Relaxed structures from a DFT study of the reaction H2(g) + Cl* → H* + HCl(g) (exchange with a surface group; the two bonds swap partners) at a surface Si atom on Cl-covered Si(001)-2×1, with one C atom just under the site

They can include metastable forms and reference structures, such as a clean host or a free molecule. Learned potentials proposed many of the starting structures, and made any amorphous part.

A slab (CCl16H32Si111), relaxed in r2SCAN+rVV10 with the first 64 atoms held:
160
Lattice="15.3748 0 0 0 15.3748 0 0 0 25" pbc="T T F"
H 1.922 0.789 6
H 5.766 0.789 6
H 9.609 0.789 6
H 13.453 0.789 6
H 1.922 3.055 6
H 5.766 3.055 6
H 9.609 3.055 6
H 13.453 3.055 6
H 1.922 4.633 6
H 5.766 4.633 6
H 9.609 4.633 6
H 13.453 4.633 6
H 1.922 6.899 6
H 5.766 6.899 6
H 9.609 6.899 6
H 13.453 6.899 6
H 1.922 8.476 6
H 5.766 8.476 6
H 9.609 8.476 6
H 13.453 8.476 6
H 1.922 10.742 6
H 5.766 10.742 6
H 9.609 10.742 6
H 13.453 10.742 6
H 1.922 12.32 6
H 5.766 12.32 6
H 9.609 12.32 6
H 13.453 12.32 6
H 1.922 14.586 6
H 5.766 14.586 6
H 9.609 14.586 6
H 13.453 14.586 6
Si 1.922 1.922 6.968
Si 5.766 1.922 6.968
Si 9.609 1.922 6.968
Si 13.453 1.922 6.968
Si 1.922 5.766 6.968
Si 5.766 5.766 6.968
Si 9.609 5.766 6.968
Si 13.453 5.766 6.968
Si 1.922 9.609 6.968
Si 5.766 9.609 6.968
Si 9.609 9.609 6.968
Si 13.453 9.609 6.968
Si 1.922 13.453 6.968
Si 5.766 13.453 6.968
Si 9.609 13.453 6.968
Si 13.453 13.453 6.968
Si 0 1.922 8.327
Si 3.844 1.922 8.327
Si 7.687 1.922 8.327
Si 11.531 1.922 8.327
Si 0 5.766 8.327
Si 3.844 5.766 8.327
Si 7.687 5.766 8.327
Si 11.531 5.766 8.327
Si 0 9.609 8.327
Si 3.844 9.609 8.327
Si 7.687 9.609 8.327
Si 11.531 9.609 8.327
Si 0 13.453 8.327
Si 3.844 13.453 8.327
Si 7.687 13.453 8.327
Si 11.531 13.453 8.327
Si 15.332 0.002 9.69
Si 7.657 3.838 9.671
Si 15.362 3.847 9.689
Si 3.902 3.859 9.698
Si 11.556 3.857 9.693
Si 3.901 7.672 9.698
Si 7.656 7.693 9.671
Si 11.556 7.674 9.693
Si 15.362 7.684 9.689
Si 3.861 11.535 9.676
Si 7.646 11.534 9.676
Si 11.562 11.534 9.681
Si 15.332 11.529 9.69
Si 3.86 15.371 9.676
Si 7.646 15.372 9.676
Si 11.561 15.371 9.681
Si 9.602 11.549 10.943
Si 9.602 15.357 10.943
Si 1.914 0.002 10.963
Si 1.949 3.853 10.973
Si 9.586 3.865 10.967
Si 1.949 7.678 10.973
Si 9.586 7.666 10.967
Si 1.914 11.53 10.964
Si 13.438 0.007 11.136
Si 13.46 3.842 11.109
Si 5.808 3.877 11.146
Si 5.808 7.654 11.146
Si 13.461 7.689 11.109
Si 5.749 11.542 11.099
Si 13.439 11.524 11.136
Si 5.749 15.364 11.099
Si 9.598 1.91 12.232
Si 9.598 9.621 12.232
Si 1.922 1.924 12.286
Si 2.041 5.766 12.312
Si 9.444 5.766 12.346
Si 1.922 9.607 12.286
Si 1.907 13.453 12.284
Si 9.588 13.453 12.29
Si 5.738 1.914 12.468
Si 13.43 1.941 12.534
Si 13.472 5.766 12.488
Si 5.738 9.617 12.469
Si 13.43 9.59 12.534
Si 5.753 13.453 12.51
Si 13.431 13.453 12.53
Si 6.089 5.765 12.621
C 7.872 5.765 13.561
Si 7.751 2.006 13.667
Si 0.14 5.765 13.737
Si 11.42 5.766 13.709
Si 7.752 9.525 13.666
Si 0.09 1.931 13.764
Si 3.753 1.924 13.767
Si 11.382 1.952 13.761
Si 3.929 5.765 13.813
Si 0.09 9.6 13.764
Si 3.753 9.607 13.768
Si 11.382 9.579 13.761
Si 0.08 13.453 13.77
Si 3.738 13.453 13.759
Si 7.759 13.453 13.778
Si 11.407 13.453 13.78
Si 8.26 4.143 14.601
Si 8.259 7.388 14.601
Si 10.669 3.91 14.899
Si 10.668 7.621 14.899
Si 0.706 0.005 14.976
Si 3.126 0 14.976
Si 10.779 0.023 14.973
Si 8.36 0.08 14.959
Si 0.737 3.855 14.963
Si 3.164 3.855 14.991
Si 0.737 7.676 14.963
Si 3.164 7.676 14.991
Si 0.706 11.526 14.977
Si 3.126 11.531 14.976
Si 8.36 11.451 14.959
Si 10.779 11.508 14.973
Cl 7.332 4.112 16.439
Cl 7.33 7.42 16.438
Cl 0.002 0.008 16.911
Cl 11.479 0.026 16.91
Cl 7.652 0.098 16.892
Cl 11.127 3.867 16.905
Cl 15.371 3.861 16.886
Cl 11.128 7.665 16.905
Cl 15.37 7.669 16.885
Cl 7.652 11.432 16.892
Cl 0.002 11.523 16.912
Cl 3.824 11.545 16.913
Cl 11.479 11.506 16.91
Cl 3.825 15.363 16.912
Cl 3.759 3.8 16.962
Cl 3.758 7.733 16.962

A slab (CCl16H34Si111), relaxed in r2SCAN+rVV10 with the first 64 atoms held:
162
Lattice="15.3748 0 0 0 15.3748 0 0 0 25" pbc="T T F"
H 1.922 0.789 6
H 5.766 0.789 6
H 9.609 0.789 6
H 13.453 0.789 6
H 1.922 3.055 6
H 5.766 3.055 6
H 9.609 3.055 6
H 13.453 3.055 6
H 1.922 4.633 6
H 5.766 4.633 6
H 9.609 4.633 6
H 13.453 4.633 6
H 1.922 6.899 6
H 5.766 6.899 6
H 9.609 6.899 6
H 13.453 6.899 6
H 1.922 8.476 6
H 5.766 8.476 6
H 9.609 8.476 6
H 13.453 8.476 6
H 1.922 10.742 6
H 5.766 10.742 6
H 9.609 10.742 6
H 13.453 10.742 6
H 1.922 12.32 6
H 5.766 12.32 6
H 9.609 12.32 6
H 13.453 12.32 6
H 1.922 14.586 6
H 5.766 14.586 6
H 9.609 14.586 6
H 13.453 14.586 6
Si 1.922 1.922 6.968
Si 5.766 1.922 6.968
Si 9.609 1.922 6.968
Si 13.453 1.922 6.968
Si 1.922 5.766 6.968
Si 5.766 5.766 6.968
Si 9.609 5.766 6.968
Si 13.453 5.766 6.968
Si 1.922 9.609 6.968
Si 5.766 9.609 6.968
Si 9.609 9.609 6.968
Si 13.453 9.609 6.968
Si 1.922 13.453 6.968
Si 5.766 13.453 6.968
Si 9.609 13.453 6.968
Si 13.453 13.453 6.968
Si 0 1.922 8.327
Si 3.844 1.922 8.327
Si 7.687 1.922 8.327
Si 11.531 1.922 8.327
Si 0 5.766 8.327
Si 3.844 5.766 8.327
Si 7.687 5.766 8.327
Si 11.531 5.766 8.327
Si 0 9.609 8.327
Si 3.844 9.609 8.327
Si 7.687 9.609 8.327
Si 11.531 9.609 8.327
Si 0 13.453 8.327
Si 3.844 13.453 8.327
Si 7.687 13.453 8.327
Si 11.531 13.453 8.327
Si 15.332 0.002 9.691
Si 7.656 3.839 9.671
Si 15.362 3.847 9.689
Si 3.902 3.859 9.698
Si 11.556 3.857 9.693
Si 3.902 7.672 9.698
Si 7.656 7.693 9.671
Si 11.556 7.674 9.693
Si 15.362 7.684 9.689
Si 3.861 11.535 9.676
Si 7.646 11.534 9.676
Si 11.562 11.534 9.681
Si 15.332 11.529 9.69
Si 3.86 15.371 9.675
Si 7.646 15.372 9.676
Si 11.562 15.371 9.681
Si 9.602 11.549 10.943
Si 9.602 15.358 10.943
Si 1.914 0.002 10.963
Si 1.949 3.853 10.973
Si 9.586 3.865 10.967
Si 1.949 7.678 10.973
Si 9.586 7.666 10.967
Si 1.914 11.529 10.963
Si 13.438 0.007 11.136
Si 13.461 3.841 11.109
Si 5.808 3.878 11.147
Si 5.808 7.654 11.146
Si 13.46 7.689 11.109
Si 5.749 11.542 11.099
Si 13.439 11.524 11.136
Si 5.749 15.364 11.099
Si 9.598 1.911 12.232
Si 9.598 9.621 12.232
Si 1.922 1.924 12.286
Si 2.041 5.765 12.312
Si 9.443 5.766 12.346
Si 1.922 9.607 12.286
Si 1.907 13.453 12.284
Si 9.589 13.453 12.289
Si 5.738 1.914 12.468
Si 13.43 1.941 12.534
Si 13.472 5.765 12.488
Si 5.738 9.617 12.469
Si 13.43 9.591 12.533
Si 5.753 13.453 12.509
Si 13.431 13.453 12.531
Si 6.089 5.766 12.622
C 7.872 5.766 13.562
Si 7.751 2.007 13.667
Si 0.14 5.765 13.737
Si 11.42 5.765 13.708
Si 7.751 9.525 13.667
Si 0.09 1.931 13.764
Si 3.753 1.924 13.767
Si 11.382 1.952 13.761
Si 3.929 5.765 13.813
Si 0.09 9.6 13.764
Si 3.753 9.607 13.767
Si 11.382 9.58 13.761
Si 0.08 13.453 13.77
Si 3.738 13.453 13.759
Si 7.759 13.454 13.776
Si 11.406 13.452 13.781
Si 8.26 4.143 14.601
Si 8.261 7.389 14.602
Si 10.668 3.91 14.899
Si 10.67 7.62 14.897
Si 0.706 0.005 14.976
Si 3.126 0 14.976
Si 10.779 0.023 14.973
Si 8.36 0.08 14.959
Si 0.737 3.854 14.964
Si 3.164 3.855 14.991
Si 0.736 7.676 14.964
Si 3.164 7.676 14.99
Si 0.706 11.526 14.976
Si 3.126 11.531 14.976
Si 8.358 11.453 14.958
Si 10.777 11.508 14.974
Cl 7.331 4.113 16.438
Cl 7.335 7.422 16.441
Cl 0.002 0.007 16.911
Cl 11.478 0.025 16.91
Cl 7.651 0.098 16.891
Cl 11.128 3.866 16.905
Cl 15.371 3.861 16.886
Cl 11.138 7.661 16.901
Cl 15.371 7.668 16.886
Cl 7.645 11.438 16.888
Cl 0.001 11.523 16.911
Cl 3.825 11.543 16.912
Cl 11.472 11.504 16.913
Cl 3.825 15.362 16.912
Cl 3.758 3.799 16.962
Cl 3.76 7.732 16.961
H 8.933 9.214 19.339
H 9.556 9.619 19.328

A slab (CCl15H33Si111), relaxed in r2SCAN+rVV10 with the first 64 atoms held:
160
Lattice="15.3748 0 0 0 15.3748 0 0 0 25" pbc="T T F"
H 1.922 0.789 6
H 5.766 0.789 6
H 9.609 0.789 6
H 13.453 0.789 6
H 1.922 3.055 6
H 5.766 3.055 6
H 9.609 3.055 6
H 13.453 3.055 6
H 1.922 4.633 6
H 5.766 4.633 6
H 9.609 4.633 6
H 13.453 4.633 6
H 1.922 6.899 6
H 5.766 6.899 6
H 9.609 6.899 6
H 13.453 6.899 6
H 1.922 8.476 6
H 5.766 8.476 6
H 9.609 8.476 6
H 13.453 8.476 6
H 1.922 10.742 6
H 5.766 10.742 6
H 9.609 10.742 6
H 13.453 10.742 6
H 1.922 12.32 6
H 5.766 12.32 6
H 9.609 12.32 6
H 13.453 12.32 6
H 1.922 14.586 6
H 5.766 14.586 6
H 9.609 14.586 6
H 13.453 14.586 6
Si 1.922 1.922 6.968
Si 5.766 1.922 6.968
Si 9.609 1.922 6.968
Si 13.453 1.922 6.968
Si 1.922 5.766 6.968
Si 5.766 5.766 6.968
Si 9.609 5.766 6.968
Si 13.453 5.766 6.968
Si 1.922 9.609 6.968
Si 5.766 9.609 6.968
Si 9.609 9.609 6.968
Si 13.453 9.609 6.968
Si 1.922 13.453 6.968
Si 5.766 13.453 6.968
Si 9.609 13.453 6.968
Si 13.453 13.453 6.968
Si 0 1.922 8.327
Si 3.844 1.922 8.327
Si 7.687 1.922 8.327
Si 11.531 1.922 8.327
Si 0 5.766 8.327
Si 3.844 5.766 8.327
Si 7.687 5.766 8.327
Si 11.531 5.766 8.327
Si 0 9.609 8.327
Si 3.844 9.609 8.327
Si 7.687 9.609 8.327
Si 11.531 9.609 8.327
Si 0 13.453 8.327
Si 3.844 13.453 8.327
Si 7.687 13.453 8.327
Si 11.531 13.453 8.327
Si 11.556 -0.001 9.685
Si 15.33 0.002 9.69
Si 7.659 3.836 9.667
Si 15.362 3.847 9.688
Si 3.902 3.858 9.695
Si 11.56 3.855 9.691
Si 3.902 7.673 9.697
Si 7.658 7.693 9.669
Si 11.558 7.676 9.692
Si 15.362 7.685 9.688
Si 3.864 11.533 9.678
Si 7.648 11.534 9.676
Si 11.558 11.533 9.686
Si 15.331 11.53 9.691
Si 3.861 15.372 9.677
Si 7.646 15.372 9.677
Si 1.912 0 10.962
Si 1.949 3.852 10.97
Si 9.591 3.861 10.959
Si 1.949 7.678 10.968
Si 9.589 7.671 10.963
Si 1.912 11.53 10.962
Si 9.597 11.543 10.952
Si 9.595 15.363 10.953
Si 13.436 0.008 11.136
Si 13.462 3.844 11.112
Si 5.81 3.871 11.138
Si 5.81 7.657 11.143
Si 13.461 7.691 11.109
Si 5.755 11.541 11.102
Si 13.438 11.524 11.139
Si 5.75 15.364 11.102
Si 9.586 1.919 12.245
Si 9.582 9.615 12.247
Si 1.92 1.923 12.282
Si 2.04 5.765 12.307
Si 9.449 5.765 12.322
Si 1.917 9.606 12.282
Si 1.905 13.452 12.283
Si 9.585 13.453 12.293
Si 5.739 1.914 12.471
Si 13.428 1.943 12.534
Si 13.474 5.77 12.491
Si 5.749 9.616 12.474
Si 13.43 9.588 12.538
Si 5.754 13.452 12.51
Si 13.429 13.454 12.53
Si 6.1 5.761 12.6
C 7.885 5.761 13.517
Si 7.74 2.015 13.694
Si 0.147 5.771 13.743
Si 11.416 5.772 13.701
Si 7.746 9.503 13.706
Si 0.089 1.93 13.763
Si 3.75 1.923 13.762
Si 11.378 1.957 13.764
Si 3.939 5.76 13.792
Si 0.093 9.595 13.77
Si 3.755 9.61 13.752
Si 11.376 9.579 13.762
Si 0.08 13.453 13.769
Si 3.737 13.452 13.756
Si 7.758 13.452 13.785
Si 11.405 13.455 13.78
Si 8.258 4.171 14.594
Si 8.255 7.351 14.626
Si 10.665 3.918 14.893
Si 10.657 7.622 14.898
Si 0.706 0.005 14.977
Si 3.126 0 14.972
Si 10.78 0.026 14.975
Si 8.359 0.079 14.968
Si 0.74 3.855 14.961
Si 3.168 3.857 14.982
Si 0.763 7.676 14.975
Si 3.196 7.673 14.972
Si 8.36 11.45 14.968
Si 0.707 11.526 14.974
Si 3.128 11.529 14.971
Si 10.781 11.509 14.974
H 7.624 7.202 15.962
Cl 7.332 4.335 16.429
Cl 0.008 0.007 16.914
Cl 11.482 0.03 16.91
Cl 7.662 0.102 16.905
Cl 0.003 3.859 16.886
Cl 11.124 3.876 16.901
Cl 0.061 7.669 16.912
Cl 3.902 7.722 16.909
Cl 11.165 7.663 16.898
Cl 7.662 11.431 16.908
Cl 0.005 11.526 16.91
Cl 3.831 11.538 16.906
Cl 11.483 11.507 16.91
Cl 3.827 15.364 16.908
Cl 3.772 3.798 16.951
